Relaxed structures from a DFT study of an O vacancy holding one H in amorphous In-Ga-Zn oxide (In:Ga:Zn = 1:1:2)

They can include metastable forms and reference structures, such as a clean host or a free molecule. Learned potentials proposed many of the starting structures, and made any amorphous part.

A periodic cell (Ga18HIn18O89Zn36, charge +1), relaxed in r2SCAN:
162
Lattice="12.7268 0 0 0 12.7268 0 0 0 12.7268" pbc="T T T"
In 4.488 2.404 0.435
Ga 5.604 11.746 0.365
Zn 10.724 9.882 0.511
O 4.356 0.301 0.709
Ga 10.586 2.404 0.733
Ga 2.134 4.957 0.841
O 11.16 0.453 0.927
Zn 7.8 1.014 0.902
In 5.658 5.83 0.935
O 3.532 6.19 0.876
O 12.164 8.623 1.026
Zn 0.519 0.298 1.068
O 7.826 5.016 1.058
Ga 9.633 5.538 1.098
Zn 8.228 10.82 1.246
O 1.192 11.284 1.169
O 10.891 4.179 1.329
O 0.586 2.137 1.546
Zn 2.709 7.876 1.653
O 6.358 1.981 1.788
O 6.016 11.412 2.243
O 8.645 12.464 2.288
O 5.849 7.61 2.399
O 10.763 10.774 2.366
Zn 7.108 3.671 2.458
O 1.579 4.592 2.536
O 3.753 2.434 2.557
O 9.414 6.608 2.556
O 3.348 9.731 2.646
Ga 10.531 12.678 2.627
O 10.464 2.02 2.737
O 8.172 9.418 2.727
Ga 2.175 11.16 2.662
In 4.852 0.595 2.821
In 12.388 3.735 2.781
Zn 7.768 7.489 2.845
O 5.597 4.881 2.855
Zn 12.641 8.778 2.889
Zn 1.914 1.947 3.018
In 5.416 9.559 2.986
O 2.736 0.036 3.35
O 1.579 7.685 3.253
Ga 9.821 9.766 3.576
O 12.056 5.509 3.918
Ga 10.606 6.644 3.917
O 0.895 10.402 3.895
Zn 1.579 5.848 4.049
O 11.034 8.427 3.956
In 4.28 3.668 4.119
O 8.17 3.806 4.057
In 7.5 11.938 4.069
Ga 9.444 2.534 4.155
O 11.568 12.715 4.23
In 5.206 6.57 4.271
O 0.653 2.658 4.413
O 5.83 0.425 4.614
O 3.499 5.511 4.646
O 8.461 1.011 4.682
In 2.444 9.063 4.682
O 7.194 7.002 4.828
O 4.465 8.472 4.887
O 6.367 10.231 4.867
O 9.029 10.632 5.035
Ga 12.568 11.427 5.069
Zn 2.898 0.066 5.389
Zn 12.085 1.578 5.358
Zn 6.83 1.963 5.436
Zn 7.996 5.211 5.402
O 9.862 5.933 5.417
Zn 7.596 8.839 5.514
O 3.233 2.02 5.564
O 5.713 3.503 5.616
O 3.386 10.918 5.581
O 10.441 2.615 5.732
Zn 11.877 5.308 5.929
O 1.148 5.233 5.977
Ga 4.884 10 5.996
O 11.769 10.117 6.069
O 0.93 12.564 6.101
In 1.715 3.277 6.344
Zn 9.387 0.914 6.364
O 1.61 8.296 6.383
Zn 4.623 2.68 7.007
O 11.664 7.265 7.034
O 8.738 8.664 7.036
Ga 12.684 8.794 6.965
In 9.915 10.446 7.035
Zn 2.092 6.525 7.081
Zn 9.609 6.818 7.1
O 7.975 1.98 7.177
O 10.507 12.411 7.154
O 0.264 2.168 7.449
O 8.318 5.07 7.401
Zn 9.581 3.531 7.455
O 11.383 4.644 7.677
O 3.937 6.576 7.656
O 5.432 9.579 7.661
Ga 0.755 0.432 7.837
O 3.163 3.627 7.923
O 5.342 1.165 7.978
Ga 7.127 1.132 8.558
Zn 5.003 7.885 8.607
O 0.197 9.577 8.606
Ga 3.989 5.098 8.697
Ga 11.803 6.284 8.66
O 2.281 0.153 8.911
Zn 10.524 0.388 8.876
Ga 7.297 5.332 8.943
O 0.996 6.558 8.866
Zn 6.11 10.815 8.9
O 7.531 12.073 8.874
O 10.216 2.37 9.011
O 5.694 4.399 8.979
O 6.813 7.12 8.988
O 9.967 6.989 9.144
In 12.062 3.287 9.233
In 8.43 8.436 9.162
O 9.811 10.102 9.24
O 12.46 12.607 9.316
In 4.217 0.465 9.519
In 1.593 8.466 9.673
Zn 11.539 9.66 10.047
H 4.821 11.548 9.956
O 3.657 8.333 10.072
O 7.241 1.96 10.183
O 11.753 5.218 10.216
O 7.098 9.686 10.244
Ga 1.298 12.182 10.348
O 1.052 3.337 10.352
O 8.284 4.708 10.436
O 3.217 5.33 10.394
Zn 5.803 3.197 10.474
O 9.701 0.185 10.615
Zn 1.065 5.403 10.589
Zn 9.115 2.158 10.678
Zn 2.928 3.386 10.675
Zn 9.911 5.724 10.716
O 1.959 10.551 10.795
In 8.434 11.285 10.804
O 4.252 2.007 10.866
O 12.672 8.288 11.019
Zn 3.609 9.755 11.518
In 11.509 0.169 11.594
Zn 3.741 6.872 11.577
Zn 6.315 8.72 11.679
O 11.78 10.815 11.703
O 0.928 0.526 11.792
O 11.479 2.334 11.776
O 5.685 7.032 11.996
Zn 7.676 3.988 12.148
Zn 0.738 2.574 12.192
O 5.693 3.946 12.361
O 10.229 6.523 12.426
O 8.999 10.017 12.431
O 0.867 5.732 12.491
Zn 12.123 6.992 12.477
In 0.771 9.735 12.491
O 5.181 10.107 12.476
O 7.266 12.215 12.474
O 2.504 8.537 12.614
O 8.846 2.395 12.691
O 2.633 3.379 12.695

A periodic cell (Ga18HIn18O89Zn36, charge +1), relaxed in HSE06:
162
Lattice="12.7268 0 0 0 12.7268 0 0 0 12.7268" pbc="T T T"
In 4.491 2.41 0.437
Ga 5.601 11.747 0.362
Zn 10.729 9.9 0.509
O 4.374 0.318 0.711
Ga 10.572 2.387 0.769
Ga 2.147 4.963 0.823
O 11.168 0.431 0.944
Zn 7.789 1.008 0.911
In 5.658 5.825 0.925
O 3.54 6.196 0.853
O 12.175 8.641 1.024
Zn 0.511 0.303 1.066
O 7.832 5.02 1.053
Ga 9.639 5.527 1.11
O 1.202 11.294 1.174
Zn 8.213 10.81 1.251
O 10.878 4.157 1.381
O 0.582 2.148 1.555
Zn 2.723 7.885 1.645
O 6.355 1.986 1.796
O 6.005 11.393 2.229
O 8.627 12.443 2.301
O 5.837 7.626 2.399
O 10.745 10.771 2.366
Zn 7.118 3.684 2.453
O 1.593 4.621 2.52
O 3.765 2.442 2.564
O 9.411 6.601 2.559
Ga 10.513 12.666 2.632
O 10.407 1.97 2.732
O 8.172 9.406 2.73
O 3.354 9.744 2.657
Ga 2.178 11.164 2.663
In 4.859 0.603 2.812
In 12.424 3.775 2.769
O 5.606 4.899 2.842
Zn 7.763 7.486 2.839
Zn 12.647 8.777 2.89
Zn 1.923 1.956 3.016
In 5.408 9.563 3.001
O 2.746 0.04 3.338
O 1.596 7.7 3.253
Ga 9.815 9.759 3.571
O 12.06 5.525 3.914
Ga 10.605 6.646 3.913
O 11.031 8.427 3.942
O 0.902 10.411 3.9
Zn 1.609 5.863 4.046
In 4.307 3.678 4.104
O 8.175 3.796 4.059
In 7.494 11.923 4.069
Ga 9.423 2.507 4.159
O 11.563 12.698 4.23
In 5.209 6.588 4.252
O 0.645 2.679 4.397
O 5.825 0.397 4.593
O 3.531 5.509 4.627
O 8.445 0.987 4.692
In 2.446 9.073 4.68
O 7.185 6.999 4.819
O 4.459 8.473 4.887
O 6.359 10.225 4.866
O 9.019 10.608 5.035
Ga 12.567 11.423 5.076
Zn 12.081 1.58 5.313
Zn 2.885 0.06 5.375
Zn 8.013 5.214 5.394
O 9.866 5.949 5.413
Zn 6.82 1.924 5.452
Zn 7.603 8.836 5.505
O 3.212 2.02 5.557
O 5.703 3.461 5.601
O 3.382 10.911 5.581
O 10.432 2.583 5.724
Zn 11.901 5.343 5.925
O 1.17 5.235 5.969
Ga 4.878 9.998 5.995
O 11.776 10.115 6.079
O 0.923 12.568 6.102
In 1.72 3.284 6.331
Zn 9.379 0.903 6.368
O 1.606 8.296 6.362
Zn 4.601 2.66 6.994
O 11.674 7.265 7.034
O 8.739 8.661 7.035
Ga 12.694 8.792 6.969
In 9.921 10.425 7.029
Zn 2.089 6.538 7.091
Zn 9.612 6.81 7.106
O 7.973 1.962 7.19
O 10.461 12.382 7.171
O 0.296 2.182 7.45
O 8.321 5.066 7.404
Zn 9.579 3.521 7.46
O 11.389 4.648 7.659
O 3.932 6.57 7.668
O 5.411 9.595 7.664
Ga 0.773 0.446 7.833
O 3.163 3.634 7.905
O 5.343 1.174 8
Ga 7.125 1.143 8.582
Zn 5.001 7.886 8.594
O 0.208 9.56 8.608
Ga 3.992 5.088 8.693
Ga 11.804 6.285 8.655
O 2.282 0.162 8.921
Zn 10.547 0.381 8.881
Ga 7.302 5.34 8.947
O 0.989 6.57 8.872
Zn 6.108 10.809 8.913
O 7.501 12.089 8.928
O 10.248 2.365 9.014
O 5.697 4.416 8.991
O 6.823 7.127 8.979
O 9.976 6.998 9.143
In 12.08 3.298 9.188
In 8.436 8.436 9.152
O 9.81 10.088 9.228
O 12.472 12.61 9.294
In 4.211 0.472 9.521
In 1.583 8.464 9.694
Zn 11.543 9.671 10.043
H 4.792 11.568 9.98
O 3.639 8.323 10.075
O 7.27 1.998 10.185
O 11.752 5.204 10.191
O 7.117 9.676 10.239
Ga 1.284 12.186 10.343
O 1.032 3.326 10.356
O 8.28 4.737 10.444
O 3.214 5.314 10.385
Zn 5.801 3.199 10.473
O 9.711 0.166 10.618
Zn 1.052 5.392 10.587
Zn 9.147 2.14 10.695
Zn 2.911 3.378 10.687
Zn 9.921 5.732 10.716
O 1.944 10.563 10.794
In 8.426 11.286 10.81
O 4.254 2.01 10.86
O 12.677 8.302 11.029
Zn 3.59 9.753 11.514
In 11.496 0.169 11.617
Zn 3.77 6.855 11.553
Zn 6.32 8.73 11.686
O 11.786 10.824 11.7
O 0.901 0.524 11.786
O 11.451 2.319 11.817
O 5.7 7.036 12.007
Zn 7.683 3.985 12.146
Zn 0.709 2.574 12.194
O 5.695 3.941 12.372
O 10.255 6.49 12.44
O 8.998 10.031 12.431
O 5.18 10.13 12.431
O 0.866 5.723 12.488
Zn 12.137 7.009 12.489
In 0.769 9.755 12.493
O 7.259 12.214 12.476
O 2.486 8.565 12.625
O 8.843 2.389 12.709
O 2.639 3.374 12.703

A periodic cell (Ga18In18O90Zn36), relaxed in r2SCAN:
162
Lattice="12.7268 0 0 0 12.7268 0 0 0 12.7268" pbc="T T T"
O 5.271 10.008 0.109
In 4.482 2.421 0.42
Zn 10.732 9.915 0.519
O 4.407 0.297 0.585
Ga 10.59 2.391 0.701
Ga 2.109 4.973 0.83
O 11.196 0.454 0.91
Zn 7.787 0.976 0.87
In 5.645 5.803 0.92
O 3.52 6.187 0.875
Zn 0.56 0.269 1.035
O 7.837 4.993 1.021
O 12.181 8.625 1.008
Ga 9.636 5.521 1.073
O 1.239 11.257 1.149
Zn 8.094 10.903 1.172
O 10.908 4.17 1.276
O 0.624 2.101 1.532
Zn 2.706 7.876 1.639
O 6.375 1.99 1.738
O 8.704 12.487 2.241
O 6.213 11.528 2.261
Zn 7.127 3.666 2.427
O 5.822 7.608 2.362
In 5.466 9.646 2.415
O 10.831 10.76 2.37
O 3.79 2.398 2.533
O 1.54 4.582 2.508
O 9.396 6.575 2.538
O 8.194 9.381 2.596
Ga 10.556 12.657 2.599
In 4.927 0.525 2.695
O 10.514 2.042 2.733
O 3.386 9.696 2.68
Ga 2.202 11.128 2.659
In 12.372 3.687 2.769
O 5.622 4.883 2.845
Zn 7.751 7.479 2.839
Zn 12.64 8.778 2.884
Zn 1.95 1.92 3.006
O 1.582 7.677 3.237
O 2.792 0.011 3.295
Ga 9.799 9.745 3.497
O 12.035 5.475 3.9
Ga 10.591 6.619 3.894
O 11.012 8.405 3.916
O 0.913 10.384 3.881
O 8.19 3.784 4.019
Zn 1.588 5.828 4.023
In 7.447 11.877 4.037
Ga 9.431 2.485 4.134
In 4.339 3.632 4.098
In 5.156 6.629 4.245
O 11.571 12.705 4.214
O 0.668 2.633 4.397
O 5.768 0.404 4.595
O 8.427 0.971 4.642
O 3.5 5.455 4.589
In 2.471 9.045 4.694
O 6.31 10.109 4.729
O 7.18 6.957 4.78
O 8.997 10.587 4.972
Ga 12.579 11.415 5.045
O 4.354 8.309 5.173
Zn 3.016 0.046 5.341
Zn 12.093 1.559 5.343
Zn 6.791 1.883 5.433
Zn 7.972 5.18 5.362
O 9.846 5.909 5.394
Zn 7.552 8.81 5.451
O 3.251 2.006 5.55
O 5.734 3.465 5.63
O 3.4 10.899 5.572
O 10.418 2.556 5.727
Zn 11.878 5.306 5.905
Ga 4.909 9.948 5.944
O 1.148 5.225 5.956
O 11.752 10.108 6.034
O 0.937 12.562 6.061
Zn 9.341 0.862 6.331
In 1.732 3.269 6.312
O 1.556 8.281 6.36
Ga 12.649 8.787 6.948
Zn 4.627 2.645 7.016
O 11.629 7.256 7.011
O 8.7 8.638 6.988
In 9.882 10.405 6.977
Zn 2.082 6.533 7.052
Zn 9.578 6.797 7.067
O 10.457 12.365 7.128
O 7.923 1.882 7.174
O 0.286 2.161 7.436
Zn 9.589 3.503 7.42
O 8.31 5.017 7.365
O 11.389 4.628 7.65
O 3.908 6.561 7.655
O 5.417 9.64 7.677
Ga 0.779 0.418 7.797
O 3.162 3.611 7.911
O 5.287 1.104 8.021
Zn 4.986 7.907 8.521
Ga 7.085 1.05 8.572
Ga 11.782 6.276 8.633
O 0.172 9.566 8.588
Ga 3.976 5.091 8.69
Zn 10.543 0.384 8.826
O 0.974 6.566 8.845
O 2.278 0.076 8.884
O 5.68 4.382 8.949
Ga 7.286 5.311 8.898
O 6.79 7.092 8.901
O 7.455 12.001 8.921
O 10.22 2.362 8.979
O 9.936 6.968 9.11
In 8.387 8.414 9.121
Zn 5.984 10.757 9.093
In 12.069 3.279 9.213
O 9.798 10.06 9.207
O 12.458 12.601 9.264
In 4.142 0.507 9.59
In 1.604 8.48 9.643
O 3.679 8.361 10.041
Zn 11.529 9.639 10.037
O 7.23 1.947 10.163
O 11.733 5.211 10.191
O 1.05 3.352 10.344
O 7.115 9.605 10.316
Ga 1.264 12.121 10.31
O 8.264 4.7 10.405
O 3.209 5.374 10.385
Zn 5.814 3.205 10.455
O 9.725 0.17 10.565
Zn 9.105 2.12 10.639
Zn 1.041 5.43 10.571
O 4.804 11.542 10.614
Zn 2.921 3.455 10.696
Zn 9.89 5.718 10.691
O 1.923 10.501 10.763
In 8.475 11.248 10.751
O 4.239 2.081 10.879
O 12.685 8.272 11.004
Zn 3.715 9.832 11.439
In 11.514 0.158 11.575
Zn 3.739 6.931 11.571
O 0.94 0.499 11.749
O 11.497 2.319 11.749
O 11.801 10.806 11.678
Zn 6.354 8.706 11.79
O 5.69 7.01 11.988
Zn 7.683 3.962 12.122
Zn 0.749 2.551 12.176
O 5.696 3.954 12.344
O 10.214 6.519 12.4
O 9.022 10.07 12.438
Ga 5.484 11.838 12.418
O 7.27 12.23 12.354
O 0.869 5.772 12.469
Zn 12.099 7.002 12.465
In 0.805 9.707 12.471
O 2.608 8.59 12.598
O 8.856 2.367 12.654
O 2.616 3.394 12.696

A periodic cell (Ga18HIn18O89Zn36, net moment 1 μB), relaxed in r2SCAN:
162
Lattice="12.7268 0 0 0 12.7268 0 0 0 12.7268" pbc="T T T"
Ga 5.555 11.794 0.129
In 4.176 2.424 0.181
O 5.313 9.93 0.165
Zn 10.763 9.893 0.464
O 4.392 0.398 0.621
Ga 10.584 2.387 0.746
O 11.169 0.429 0.905
Zn 7.828 0.973 0.911
Ga 2.087 5.015 0.857
In 5.626 5.766 0.928
O 3.518 6.21 0.938
O 7.816 4.974 1.009
O 12.22 8.654 0.997
Zn 0.526 0.303 1.09
Ga 9.618 5.514 1.088
Zn 8.224 10.823 1.127
O 1.267 11.31 1.197
O 10.871 4.155 1.367
O 0.57 2.102 1.656
Zn 2.703 7.903 1.675
O 6.565 1.946 1.964
O 6.039 11.59 2.172
O 10.781 10.719 2.326
O 8.661 12.383 2.271
O 5.813 7.592 2.382
O 3.767 2.506 2.48
Zn 7.166 3.697 2.483
In 5.476 9.625 2.501
O 1.534 4.649 2.552
O 9.364 6.553 2.566
O 8.142 9.388 2.567
Ga 10.526 12.624 2.589
In 4.953 0.725 2.669
O 10.396 1.951 2.717
O 3.38 9.741 2.711
Ga 2.229 11.207 2.717
In 12.396 3.732 2.809
Zn 7.729 7.466 2.849
O 5.649 4.903 2.877
Zn 12.615 8.809 2.883
Zn 1.96 1.923 3.051
O 2.862 0.076 3.344
O 1.554 7.716 3.257
Ga 9.756 9.735 3.49
Ga 10.562 6.62 3.926
O 10.983 8.41 3.9
O 0.918 10.436 3.917
O 12.021 5.497 3.96
In 7.395 11.891 3.995
In 4.329 3.676 4.1
O 8.218 3.799 4.097
Zn 1.591 5.879 4.066
Ga 9.409 2.454 4.154
O 11.505 12.641 4.197
In 5.165 6.627 4.256
O 0.663 2.649 4.442
O 3.498 5.488 4.63
O 6.29 10.121 4.631
O 5.641 0.416 4.66
O 8.337 0.95 4.672
In 2.44 9.083 4.699
O 7.174 6.994 4.815
O 8.945 10.534 4.986
O 4.325 8.326 5.114
Ga 12.542 11.41 5.087
Zn 3.628 0.141 5.277
Zn 12.111 1.478 5.319
Zn 6.779 1.944 5.448
Zn 7.956 5.203 5.423
O 9.827 5.951 5.445
Zn 7.554 8.833 5.497
O 3.336 2.122 5.557
O 5.767 3.552 5.632
O 3.457 10.97 5.646
O 10.436 2.481 5.723
Ga 4.912 9.917 5.889
O 1.165 5.249 6.001
Zn 11.889 5.358 5.96
O 11.751 10.072 6.062
O 0.693 12.677 6.119
Zn 9.327 0.834 6.331
In 1.722 3.277 6.285
O 1.589 8.294 6.382
Ga 12.689 8.794 7.002
In 9.883 10.37 6.994
Zn 4.695 2.807 7.077
Zn 2.125 6.547 7.095
O 11.652 7.278 7.077
O 8.693 8.627 7.051
O 7.976 1.973 7.167
Zn 9.592 6.774 7.152
O 10.411 12.335 7.162
Zn 9.565 3.492 7.417
O 8.294 5.035 7.427
O 5.63 9.489 7.515
O 0.375 2.258 7.56
O 11.339 4.669 7.679
O 3.94 6.545 7.737
Ga 0.769 0.479 7.846
O 5.324 1.206 7.989
O 3.145 3.625 8.032
Ga 7.107 1.148 8.547
Zn 5.041 7.897 8.578
O 0.259 9.607 8.617
Ga 11.834 6.303 8.702
Zn 10.544 0.373 8.845
Zn 6.155 10.788 8.75
Ga 3.955 5.143 8.887
O 1.018 6.59 8.874
O 7.54 12.081 8.853
O 2.322 0.431 9.006
O 10.21 2.349 8.994
O 5.659 4.369 8.997
Ga 7.285 5.284 8.981
O 6.82 7.078 9.047
In 12.02 3.327 9.224
O 9.965 6.973 9.178
In 8.42 8.413 9.189
O 9.819 10.068 9.241
O 12.501 12.625 9.329
In 4.41 0.087 9.527
Zn 2.63 2.544 9.63
In 1.668 8.481 9.688
Zn 11.587 9.704 10.038
O 3.758 8.5 10.065
O 7.205 1.952 10.185
O 11.787 5.227 10.241
O 7.047 9.697 10.24
O 1.054 3.319 10.269
Zn 5.664 3.095 10.445
Ga 1.354 12.254 10.379
O 8.293 4.653 10.455
O 3.201 5.494 10.504
O 9.729 0.183 10.59
Zn 9.088 2.141 10.65
Zn 1.216 5.323 10.627
O 4.121 1.88 10.688
Zn 9.916 5.686 10.729
In 8.464 11.272 10.742
O 2.025 10.628 10.806
O 0.007 8.342 11.021
H 4.652 11.638 11.186
In 11.535 0.204 11.576
Zn 3.746 6.98 11.629
Zn 3.747 9.871 11.565
Zn 6.356 8.694 11.707
O 11.837 10.853 11.692
O 0.951 0.575 11.822
O 11.52 2.364 11.805
O 5.702 7.008 12.019
Zn 7.616 3.887 12.137
Zn 0.753 2.629 12.158
O 9.052 9.999 12.346
O 5.637 3.838 12.358
O 10.231 6.513 12.432
Zn 12.119 7.029 12.441
O 7.295 12.19 12.415
O 0.855 5.801 12.489
In 0.839 9.778 12.488
O 2.616 8.614 12.622
O 8.864 2.345 12.658
O 2.436 3.44 12.699

A periodic cell (Ga18HIn18O89Zn36, net moment 1 μB), relaxed in HSE06:
162
Lattice="12.7268 0 0 0 12.7268 0 0 0 12.7268" pbc="T T T"
Ga 5.565 11.802 0.137
In 4.162 2.427 0.161
O 5.305 9.946 0.151
Zn 10.778 9.908 0.459
O 4.423 0.426 0.617
Ga 10.574 2.373 0.777
Ga 2.092 5.016 0.842
O 11.174 0.408 0.92
Zn 7.831 0.967 0.93
In 5.621 5.754 0.92
O 3.522 6.205 0.921
O 7.824 4.971 1.006
O 12.238 8.67 0.993
Zn 0.516 0.308 1.089
Ga 9.624 5.502 1.1
Zn 8.224 10.809 1.125
O 1.274 11.317 1.2
O 10.86 4.133 1.415
O 0.562 2.104 1.681
Zn 2.711 7.903 1.667
O 6.592 1.939 2.009
O 6.022 11.587 2.172
O 10.765 10.712 2.323
O 8.648 12.354 2.286
O 5.799 7.612 2.38
O 3.78 2.516 2.487
Zn 7.175 3.709 2.488
O 1.54 4.675 2.54
In 5.464 9.635 2.507
O 9.36 6.544 2.57
O 8.139 9.377 2.562
Ga 10.509 12.609 2.592
In 4.963 0.742 2.662
O 10.338 1.906 2.709
O 3.382 9.752 2.714
Ga 2.23 11.211 2.718
In 12.426 3.762 2.803
Zn 7.721 7.463 2.838
O 5.657 4.921 2.865
Zn 12.62 8.804 2.883
Zn 1.969 1.931 3.055
O 2.869 0.08 3.328
O 1.568 7.729 3.257
Ga 9.748 9.727 3.482
Ga 10.561 6.622 3.921
O 10.979 8.408 3.883
O 0.927 10.445 3.923
O 12.02 5.506 3.956
In 7.382 11.882 3.99
In 4.348 3.688 4.089
O 8.219 3.786 4.111
Zn 1.617 5.89 4.063
Ga 9.387 2.426 4.156
In 5.167 6.647 4.239
O 11.501 12.621 4.19
O 0.653 2.668 4.439
O 5.631 0.402 4.646
O 3.526 5.493 4.608
O 6.284 10.127 4.629
O 8.322 0.922 4.683
In 2.444 9.092 4.696
O 7.165 6.996 4.805
O 8.937 10.507 4.982
O 4.323 8.333 5.103
Ga 12.541 11.406 5.091
Zn 3.635 0.135 5.252
Zn 12.105 1.471 5.279
Zn 7.974 5.214 5.417
O 9.83 5.97 5.442
Zn 6.773 1.919 5.458
O 3.314 2.127 5.547
Zn 7.56 8.834 5.489
O 5.749 3.517 5.621
O 3.453 10.964 5.642
O 10.425 2.452 5.713
Ga 4.908 9.918 5.885
O 1.185 5.247 5.993
Zn 11.907 5.382 5.954
O 11.757 10.071 6.072
O 0.664 12.685 6.124
Zn 9.319 0.825 6.335
In 1.719 3.281 6.272
O 1.585 8.295 6.361
Ga 12.7 8.794 7.005
In 9.887 10.35 6.986
Zn 4.669 2.784 7.062
Zn 2.122 6.559 7.101
O 11.661 7.281 7.079
O 8.693 8.627 7.055
O 7.971 1.955 7.18
Zn 9.597 6.769 7.158
O 10.361 12.306 7.182
Zn 9.556 3.479 7.423
O 8.296 5.033 7.431
O 5.617 9.503 7.512
O 0.408 2.272 7.567
O 11.341 4.674 7.663
O 3.936 6.545 7.742
Ga 0.775 0.491 7.842
O 5.323 1.208 8.007
O 3.147 3.632 8.026
Ga 7.103 1.149 8.567
Zn 5.043 7.9 8.564
O 0.274 9.596 8.619
Ga 11.835 6.304 8.696
Zn 6.154 10.777 8.771
Zn 10.561 0.362 8.851
Ga 3.96 5.142 8.882
O 1.012 6.605 8.875
O 7.515 12.09 8.902
O 2.314 0.431 9.011
O 10.235 2.343 8.998
O 5.663 4.391 9.015
Ga 7.29 5.294 8.986
O 6.832 7.088 9.039
In 12.029 3.339 9.186
O 9.972 6.983 9.178
In 8.427 8.415 9.182
O 9.818 10.056 9.235
O 12.506 12.625 9.313
In 4.391 0.105 9.532
Zn 2.616 2.556 9.616
In 1.662 8.48 9.702
Zn 11.594 9.713 10.034
O 3.74 8.494 10.065
O 7.223 1.982 10.185
O 11.785 5.217 10.217
O 7.064 9.682 10.245
O 1.033 3.311 10.266
Zn 5.664 3.1 10.443
Ga 1.336 12.256 10.377
O 8.29 4.68 10.463
O 3.195 5.489 10.492
O 9.739 0.165 10.595
Zn 1.209 5.316 10.622
O 4.112 1.896 10.681
Zn 9.109 2.119 10.663
Zn 9.925 5.696 10.731
In 8.464 11.266 10.746
O 2.021 10.643 10.81
O 0.017 8.357 11.027
H 4.676 11.681 11.169
In 11.524 0.205 11.598
Zn 3.761 6.97 11.615
Zn 3.733 9.867 11.565
Zn 6.363 8.699 11.725
O 11.852 10.865 11.686
O 0.929 0.573 11.817
O 11.502 2.349 11.844
O 5.71 7.009 12.035
Zn 7.623 3.884 12.135
Zn 0.735 2.627 12.151
O 9.064 10.006 12.34
O 5.635 3.825 12.373
O 10.257 6.484 12.448
O 7.303 12.183 12.426
O 0.851 5.79 12.485
Zn 12.135 7.044 12.451
In 0.845 9.795 12.488
O 2.602 8.622 12.625
O 8.864 2.338 12.669
O 2.424 3.428 12.71

A periodic cell (Ga18HIn18O89Zn36, charge -1), relaxed in r2SCAN:
162
Lattice="12.7268 0 0 0 12.7268 0 0 0 12.7268" pbc="T T T"
In 4.156 2.357 0.109
Ga 5.625 11.684 0.309
Zn 10.805 9.949 0.485
O 4.444 0.374 0.635
O 6.188 9.858 0.615
Ga 10.562 2.359 0.753
Ga 2.106 5.03 0.825
O 11.185 0.373 0.894
Zn 7.831 0.913 0.912
In 5.606 5.766 0.925
O 3.507 6.252 0.913
O 7.801 4.977 0.99
O 12.272 8.674 0.983
Zn 0.514 0.295 1.08
Ga 9.609 5.492 1.086
Zn 8.114 10.57 1.115
O 1.306 11.319 1.183
O 10.854 4.126 1.393
O 0.561 2.102 1.65
Zn 2.774 7.972 1.665
O 6.63 1.921 2.016
O 8.628 12.232 2.224
O 5.923 11.657 2.349
O 10.833 10.673 2.374
O 3.752 2.527 2.464
Zn 7.16 3.696 2.469
O 1.555 4.688 2.527
O 5.795 7.535 2.454
O 10.278 1.866 2.648
O 9.369 6.529 2.564
Ga 10.479 12.569 2.557
In 4.954 0.786 2.694
O 8.177 9.297 2.709
In 5.564 9.597 2.674
O 3.431 9.757 2.702
Ga 2.272 11.222 2.703
In 12.434 3.768 2.776
O 5.629 4.88 2.863
Zn 7.718 7.387 2.906
Zn 12.63 8.831 2.878
Zn 1.958 1.911 3.04
O 1.593 7.749 3.244
O 2.857 0.092 3.37
Ga 9.786 9.726 3.559
O 12.029 5.502 3.945
Ga 10.556 6.607 3.929
O 11.018 8.384 3.918
O 0.946 10.457 3.907
Zn 1.591 5.912 4.049
In 7.395 11.919 4.003
Ga 9.385 2.457 4.11
In 4.33 3.673 4.101
O 8.246 3.839 4.053
O 11.499 12.655 4.152
In 5.156 6.603 4.307
O 0.669 2.671 4.414
O 5.63 0.474 4.719
O 8.325 0.966 4.657
O 3.483 5.481 4.652
In 2.464 9.115 4.703
O 6.319 10.144 4.713
O 7.155 6.97 4.875
O 8.975 10.596 5.016
Ga 12.532 11.428 5.05
O 4.351 8.359 5.125
Zn 3.666 0.167 5.293
Zn 12.104 1.494 5.263
Zn 7.915 5.157 5.446
O 9.806 5.929 5.437
Zn 6.76 1.944 5.509
O 3.354 2.175 5.546
Zn 7.547 8.825 5.536
O 5.812 3.626 5.619
O 10.436 2.495 5.665
O 3.477 10.987 5.676
Zn 11.867 5.346 5.946
O 1.143 5.264 5.979
Ga 4.927 9.936 5.966
O 11.726 10.091 6.019
O 0.673 12.702 6.082
Zn 9.355 0.833 6.285
In 1.725 3.3 6.264
O 1.575 8.312 6.371
Ga 12.642 8.787 6.938
O 11.63 7.258 7.036
O 8.72 8.628 7.044
In 9.872 10.411 7.017
Zn 4.736 2.921 7.094
Zn 2.112 6.551 7.07
Zn 9.56 6.765 7.139
O 10.459 12.369 7.146
O 8.012 1.964 7.158
Zn 9.541 3.475 7.414
O 8.278 5.025 7.439
O 0.343 2.3 7.517
O 5.695 9.507 7.558
O 11.302 4.669 7.666
O 3.928 6.552 7.714
Ga 0.702 0.516 7.805
O 5.352 1.29 7.918
O 3.125 3.665 8.02
Ga 7.114 1.103 8.52
Zn 5.048 7.907 8.539
O 0.164 9.576 8.573
Ga 11.795 6.305 8.678
Zn 10.488 0.378 8.844
O 0.985 6.57 8.836
O 7.579 12.045 8.797
O 2.265 0.499 8.931
Ga 3.929 5.173 8.898
Zn 6.005 10.842 8.92
O 10.203 2.36 9.002
O 5.63 4.382 8.991
Ga 7.269 5.286 8.991
O 6.812 7.079 9.019
In 12.01 3.337 9.202
O 9.945 6.992 9.17
In 8.384 8.447 9.174
O 9.804 10.081 9.235
O 12.465 12.665 9.312
In 4.381 0.058 9.367
Zn 2.608 2.536 9.587
In 1.605 8.475 9.603
O 3.691 8.488 9.976
O 7.22 1.97 10.129
Zn 11.556 9.705 10.053
O 11.766 5.234 10.224
O 1.041 3.327 10.253
O 7.02 9.681 10.286
Ga 1.344 12.303 10.323
Zn 5.648 3.049 10.403
O 8.271 4.677 10.469
O 3.17 5.539 10.504
O 9.72 0.185 10.598
O 4.097 1.848 10.633
Zn 1.187 5.333 10.611
Zn 9.078 2.135 10.655
Zn 9.898 5.706 10.725
O 1.933 10.633 10.685
In 8.412 11.299 10.757
O 0.022 8.341 11.017
Zn 3.683 9.932 11.315
In 11.537 0.2 11.559
Zn 3.744 7.036 11.608
O 11.873 10.859 11.682
O 0.963 0.583 11.802
O 11.518 2.356 11.828
Zn 6.431 8.691 11.839
H 4.643 11.107 11.75
O 5.69 7.007 12.002
Zn 0.749 2.634 12.147
Zn 7.587 3.86 12.132
O 5.616 3.803 12.337
O 9.131 10.023 12.315
O 10.243 6.495 12.442
Zn 12.119 7.048 12.449
O 7.242 12.256 12.361
O 0.842 5.798 12.48
In 0.881 9.792 12.457
O 2.735 8.716 12.595
O 8.849 2.334 12.652
O 2.439 3.438 12.686
